Relaxed structures: P4132 Ta3Al2C(100) on Fm-3m SrO(100)

1 cell of Ta3Al2C(100) on 4 of SrO(100), with [001] along [011]; the film is strained by +3.4% and +3.4% in the plane and −2.2% along its normal. The learned potential PET-MAD placed the film on the substrate, for up to three pairs of terminations. DFT then relaxed up to 6 Å on each side of the interface, with the rest of the substrate held and the rest of the film rigid, and the same atoms of each slab alone.

The interface (14 Al, 7 C, 28 O, 28 Sr and 21 Ta atoms), relaxed in r2SCAN+rVV10:
98
Lattice="7.2816 0 0 0 7.2816 0 0 0 43.2" pbc="T T F"
Sr 0 0 7.26
Sr 3.64 0 7.26
O 1.819 1.816 7.331
O 5.46 1.816 7.331
Sr 0 3.641 7.26
Sr 3.64 3.641 7.26
O 1.819 5.457 7.331
O 5.46 5.457 7.331
O 3.639 0.001 9.812
O 7.28 0.001 9.812
Sr 1.821 1.822 9.81
Sr 5.462 1.822 9.81
O 3.639 3.642 9.812
O 7.28 3.642 9.812
Sr 1.821 5.463 9.81
Sr 5.462 5.463 9.81
Sr 0 0 12.392
Sr 3.641 0 12.392
O 1.82 1.82 12.392
O 5.461 1.82 12.392
Sr 0 3.641 12.392
Sr 3.641 3.641 12.392
O 1.82 5.461 12.392
O 5.461 5.461 12.392
O 0 0 14.966
O 3.641 0 14.966
Sr 1.82 1.82 14.966
Sr 5.461 1.82 14.966
O 0 3.641 14.966
O 3.641 3.641 14.966
Sr 1.82 5.461 14.966
Sr 5.461 5.461 14.966
Sr 0 0 17.541
Sr 3.641 0 17.541
O 1.82 1.82 17.541
O 5.461 1.82 17.541
Sr 0 3.641 17.541
Sr 3.641 3.641 17.541
O 1.82 5.461 17.541
O 5.461 5.461 17.541
O 3.602 0.012 20.089
Sr 1.814 1.788 20.054
Sr 5.464 1.775 20.056
O 0.05 3.647 20.128
O 3.597 3.638 20.09
Sr 5.458 5.493 20.123
Sr 1.83 5.498 20.168
O 0.04 7.276 20.168
O 5.452 1.791 22.401
Sr 3.637 3.517 22.549
O 5.452 5.419 22.592
Sr 7.206 3.485 22.701
Sr 7.229 0.055 22.904
O 1.931 5.522 22.889
Sr 3.716 0.207 23.079
O 1.754 1.816 23.17
Al 5.45 5.27 24.38
Ta 2.096 5.321 24.9
Ta 1.653 1.989 25.311
C 2.654 0.075 25.73
Al 4.157 3.356 25.674
Al 6.151 1.44 26.13
Ta 7.099 4.214 26.143
Ta 4.33 6.151 26.534
Ta 0.927 6.782 27.077
Al 2.34 4.099 27.356
Ta 3.348 1.314 27.59
C 6.376 5.608 27.587
Al 0.557 2.252 28.005
Ta 5.152 3.766 28.235
Ta 5.797 0.079 28.779
Al 3.143 5.944 29.029
C 4.617 1.9 29.331
Ta 0.336 4.92 29.371
Al 1.352 0.455 29.733
Ta 2.784 3.12 29.936
Ta 6.419 2.465 30.532
Al 4.99 5.145 30.727
Ta 3.984 0.655 31.094
C 0.952 3.684 31.095
Al 6.788 6.929 31.442
Ta 2.162 5.509 31.642
Ta 1.489 1.858 32.284
Al 4.181 3.324 32.435
C 2.722 0.022 32.805
Ta 6.979 4.296 32.786
Al 6.017 1.522 33.19
Ta 4.542 6.083 33.309
Ta 0.914 6.786 33.992
Al 2.357 4.024 34.2
Ta 3.456 1.278 34.401
C 6.362 5.566 34.402
Al 0.37 2.218 35.11
Ta 5.14 3.883 35.14
C 5.347 1.84 35.404
Ta 5.662 7.104 35.676
Al 3.072 6.053 35.85
Ta 0.359 4.947 35.936

The strained slab of P4132 Ta3Al2C(100) alone (14 Al, 7 C and 21 Ta atoms), relaxed in r2SCAN+rVV10:
42
Lattice="7.2816 0 0 0 7.2816 0 0 0 25.6" pbc="T T F"
Al 6.872 6.74 7.143
Ta 1.988 5.568 7.452
Ta 1.522 1.76 7.935
Al 4.029 3.482 7.971
C 2.753 0.086 8.299
Ta 7.021 4.28 8.594
Al 5.992 1.516 8.651
Ta 4.464 6.144 8.971
Ta 0.979 6.761 9.693
Al 2.3 4.092 9.774
Ta 3.338 1.306 10.094
C 6.38 5.606 10.096
Al 0.524 2.276 10.496
Ta 5.117 3.76 10.656
Ta 5.778 0.081 11.289
Al 3.151 5.932 11.491
C 4.607 1.915 11.836
Ta 0.328 4.917 11.858
Al 1.365 0.473 12.257
Ta 2.778 3.123 12.424
Ta 6.421 2.465 13.023
Al 4.992 5.145 13.217
Ta 3.986 0.655 13.584
C 0.954 3.684 13.585
Al 6.79 6.929 13.932
Ta 2.164 5.509 14.132
Ta 1.492 1.858 14.774
Al 4.184 3.324 14.925
C 2.724 0.022 15.295
Ta 6.981 4.296 15.276
Al 6.02 1.522 15.68
Ta 4.544 6.083 15.799
Ta 0.917 6.786 16.482
Al 2.359 4.024 16.69
Ta 3.459 1.278 16.891
C 6.364 5.566 16.892
Al 0.373 2.218 17.6
Ta 5.142 3.883 17.63
C 5.349 1.84 17.895
Ta 5.665 7.104 18.166
Al 3.075 6.053 18.34
Ta 0.362 4.947 18.426

The interface (14 Al, 7 C, 28 O, 28 Sr and 21 Ta atoms), relaxed in r2SCAN+rVV10:
98
Lattice="7.2816 0 0 0 7.2816 0 0 0 43.2" pbc="T T F"
Sr 0 0 7.016
Sr 3.64 0 7.016
Sr 0 3.641 7.016
Sr 3.64 3.641 7.016
O 1.819 1.816 7.087
O 5.46 1.816 7.087
O 1.819 5.457 7.087
O 5.46 5.457 7.087
O 3.639 0.001 9.568
O 7.28 0.001 9.568
Sr 1.821 1.822 9.566
Sr 5.462 1.822 9.566
O 3.639 3.642 9.568
O 7.28 3.642 9.568
Sr 1.821 5.463 9.566
Sr 5.462 5.463 9.566
Sr 0 0 12.148
Sr 3.641 0 12.148
O 1.82 1.82 12.148
O 5.461 1.82 12.148
Sr 0 3.641 12.148
Sr 3.641 3.641 12.148
O 1.82 5.461 12.148
O 5.461 5.461 12.148
O 0 0 14.722
O 3.641 0 14.722
Sr 1.82 1.82 14.722
Sr 5.461 1.82 14.722
O 0 3.641 14.722
O 3.641 3.641 14.722
Sr 1.82 5.461 14.722
Sr 5.461 5.461 14.722
Sr 0 0 17.297
Sr 3.641 0 17.297
O 1.82 1.82 17.297
O 5.461 1.82 17.297
Sr 0 3.641 17.297
Sr 3.641 3.641 17.297
O 1.82 5.461 17.297
O 5.461 5.461 17.297
Sr 5.446 5.484 19.773
O 7.196 7.271 19.828
O 3.712 0.003 19.851
Sr 1.824 1.751 19.862
Sr 5.466 1.793 19.881
O 3.694 3.635 19.941
O 7.225 3.655 19.875
Sr 1.833 5.525 19.861
O 1.737 1.778 22.229
O 1.745 5.538 22.202
Sr 0.174 3.68 22.352
Sr 3.444 3.564 22.548
Sr 0.121 0.023 22.927
Sr 3.43 7.272 22.939
O 5.678 2.022 23.031
O 4.748 5.299 23.641
Ta 6.033 2.362 24.974
Al 1.468 3.952 25.315
C 0.036 0.838 25.517
Ta 4.293 5.01 25.517
Al 3.302 2.114 25.867
Ta 1.654 6.832 26.172
Ta 5.44 0.116 26.686
Al 6.839 4.767 26.837
C 3.571 6.231 27.211
Ta 0.586 1.98 27.339
Al 5.083 2.959 27.628
Ta 2.388 4.422 27.847
Ta 3.046 0.724 28.399
Al 0.36 6.574 28.61
C 1.877 2.576 28.981
Ta 4.849 5.588 28.962
Al 5.858 1.101 29.323
Ta 0.007 3.783 29.545
Ta 3.655 3.137 30.162
Al 2.215 5.809 30.342
Ta 1.209 1.319 30.709
C 5.458 4.348 30.71
Al 4.018 0.319 31.073
Ta 6.685 6.166 31.271
Ta 6.022 2.516 31.834
Al 1.44 3.973 32.065
C 7.238 0.646 32.433
Ta 4.226 4.972 32.443
Al 3.243 2.181 32.797
Ta 1.839 6.781 33.03
Ta 5.374 0.173 33.563
Al 6.883 4.746 33.769
Ta 0.547 1.951 34.05
C 3.532 6.244 34.255
Al 5.051 3 34.576
Ta 2.421 4.32 34.717
Ta 2.999 0.97 35.282
Ta 4.964 5.643 35.596
Al 0.474 6.395 35.642
C 1.723 2.549 35.82
Al 5.848 1.069 36.185
Ta 0.057 3.587 36.255

The strained slab of P4132 Ta3Al2C(100) alone (14 Al, 7 C and 21 Ta atoms), relaxed in r2SCAN+rVV10:
42
Lattice="7.2816 0 0 0 7.2816 0 0 0 25.6" pbc="T T F"
Ta 6.216 2.505 7.229
Al 1.498 3.961 7.266
C 7.259 0.849 7.653
Al 3.405 2.067 7.881
Ta 4.179 4.86 7.949
Ta 1.516 6.813 8.231
Ta 5.47 0.093 8.743
Al 6.839 4.78 8.913
C 3.522 6.286 9.255
Ta 0.578 2.008 9.423
Al 5.1 2.949 9.742
Ta 2.339 4.418 9.946
Ta 3.005 0.688 10.475
Al 0.343 6.574 10.704
Ta 4.833 5.585 11.032
C 1.88 2.579 11.082
Al 5.835 1.094 11.422
Ta 7.266 3.792 11.644
Ta 3.651 3.134 12.266
Al 2.202 5.82 12.434
Ta 1.196 1.331 12.801
C 5.445 4.359 12.802
Al 4.005 0.33 13.165
Ta 6.673 6.177 13.363
Ta 6.01 2.527 13.926
Al 1.427 3.984 14.157
C 7.225 0.657 14.525
Ta 4.213 4.984 14.535
Al 3.23 2.193 14.889
Ta 1.826 6.793 15.122
Ta 5.361 0.185 15.655
Al 6.87 4.758 15.861
Ta 0.534 1.963 16.142
C 3.519 6.255 16.347
Al 5.038 3.011 16.668
Ta 2.408 4.331 16.809
Ta 2.987 0.982 17.374
Ta 4.951 5.654 17.689
Al 0.461 6.406 17.734
C 1.71 2.56 17.912
Al 5.835 1.081 18.277
Ta 0.044 3.598 18.347

The interface (14 Al, 7 C, 28 O, 28 Sr and 21 Ta atoms), relaxed in r2SCAN+rVV10:
98
Lattice="7.2816 0 0 0 7.2816 0 0 0 43.2" pbc="T T F"
Sr 0 0 7.028
Sr 3.64 0 7.028
Sr 0 3.641 7.028
Sr 3.64 3.641 7.028
O 1.819 1.816 7.099
O 5.46 1.816 7.099
O 1.819 5.457 7.099
O 5.46 5.457 7.099
O 3.639 0.001 9.579
O 7.28 0.001 9.579
Sr 1.821 1.822 9.578
Sr 5.462 1.822 9.578
O 3.639 3.642 9.579
O 7.28 3.642 9.579
Sr 1.821 5.463 9.578
Sr 5.462 5.463 9.578
Sr 0 0 12.159
Sr 3.641 0 12.159
O 1.82 1.82 12.159
O 5.461 1.82 12.159
Sr 0 3.641 12.159
Sr 3.641 3.641 12.159
O 1.82 5.461 12.159
O 5.461 5.461 12.159
O 0 0 14.734
O 3.641 0 14.734
Sr 1.82 1.82 14.734
Sr 5.461 1.82 14.734
O 0 3.641 14.734
O 3.641 3.641 14.734
Sr 1.82 5.461 14.734
Sr 5.461 5.461 14.734
Sr 0 0 17.308
Sr 3.641 0 17.308
O 1.82 1.82 17.308
O 5.461 1.82 17.308
Sr 0 3.641 17.308
Sr 3.641 3.641 17.308
O 1.82 5.461 17.308
O 5.461 5.461 17.308
Sr 1.832 1.816 19.823
Sr 1.838 5.474 19.835
O 3.676 0.02 19.905
Sr 5.468 1.798 19.921
O 3.696 3.631 19.905
O 7.227 3.644 19.885
Sr 5.441 5.481 19.915
O 7.255 7.267 19.889
O 1.802 1.828 22.193
O 1.83 5.446 22.19
Sr 0.076 3.591 22.342
Sr 3.506 0.132 22.523
Sr 3.418 3.668 22.631
Sr 0.229 7.225 22.612
O 5.624 1.655 22.75
O 5.357 5.596 22.68
Al 5.851 1.729 24.614
Ta 5.256 5.688 24.638
C 2.12 3.635 25.293
Ta 0.113 4.021 25.354
Al 2.504 5.885 25.705
Ta 4.092 3.462 25.882
Ta 1.527 1.726 26.404
Al 4.282 0.599 26.503
C 5.774 4.699 26.501
Ta 7.044 6.466 26.765
Ta 6.379 2.875 27.598
Al 1.774 4.292 27.681
C 0.257 1.032 27.95
Ta 4.512 5.33 28.068
Al 3.561 2.436 28.401
Ta 2.097 7.075 28.54
Ta 5.794 0.458 29.178
Al 7.192 5.103 29.399
Ta 0.945 2.277 29.756
C 3.907 6.61 29.755
Al 5.383 3.303 30.131
Ta 2.714 4.731 30.325
Ta 3.373 1.097 30.926
Al 0.705 6.945 31.093
C 2.161 2.918 31.493
Ta 5.172 5.93 31.468
Al 6.179 1.461 31.861
Ta 0.321 4.111 32.059
Ta 3.975 3.456 32.665
Al 2.514 6.117 32.848
Ta 1.55 1.644 33.211
C 5.815 4.685 33.211
Al 4.306 0.624 33.583
Ta 7.028 6.523 33.695
Ta 6.419 2.845 34.389
Al 1.761 4.307 34.681
Ta 4.504 5.351 34.742
C 0.325 1.089 34.99
Al 3.772 2.406 35.392
Ta 1.968 7.121 35.397
Ta 5.832 0.353 35.896
Al 6.958 5.134 36.175

The strained slab of P4132 Ta3Al2C(100) alone (14 Al, 7 C and 21 Ta atoms), relaxed in r2SCAN+rVV10:
42
Lattice="7.2816 0 0 0 7.2816 0 0 0 25.6" pbc="T T F"
Ta 5.174 5.967 7.168
Al 6.257 1.411 7.292
Ta 0.093 3.978 7.447
C 2.077 3.64 7.679
Ta 4.093 3.434 7.993
Al 2.484 5.867 7.961
C 5.773 4.663 8.645
Ta 1.493 1.736 8.706
Al 4.218 0.607 8.861
Ta 7.048 6.447 9.078
Ta 6.347 2.903 9.819
Al 1.733 4.283 9.895
C 0.235 1.015 10.26
Ta 4.505 5.311 10.299
Al 3.555 2.474 10.639
Ta 2.103 7.057 10.819
Ta 5.77 0.465 11.456
Al 7.176 5.083 11.654
Ta 0.939 2.281 11.995
C 3.905 6.579 12.016
Al 5.375 3.288 12.385
Ta 2.706 4.716 12.579
Ta 3.365 1.082 13.18
Al 0.697 6.931 13.347
C 2.153 2.904 13.746
Ta 5.164 5.915 13.721
Al 6.171 1.447 14.115
Ta 0.313 4.096 14.312
Ta 3.967 3.442 14.919
Al 2.506 6.102 15.101
Ta 1.542 1.629 15.464
C 5.807 4.67 15.465
Al 4.298 0.61 15.836
Ta 7.02 6.509 15.948
Ta 6.411 2.83 16.643
Al 1.753 4.292 16.935
Ta 4.496 5.336 16.995
C 0.317 1.075 17.244
Al 3.764 2.391 17.645
Ta 1.96 7.106 17.651
Ta 5.824 0.339 18.149
Al 6.95 5.119 18.428
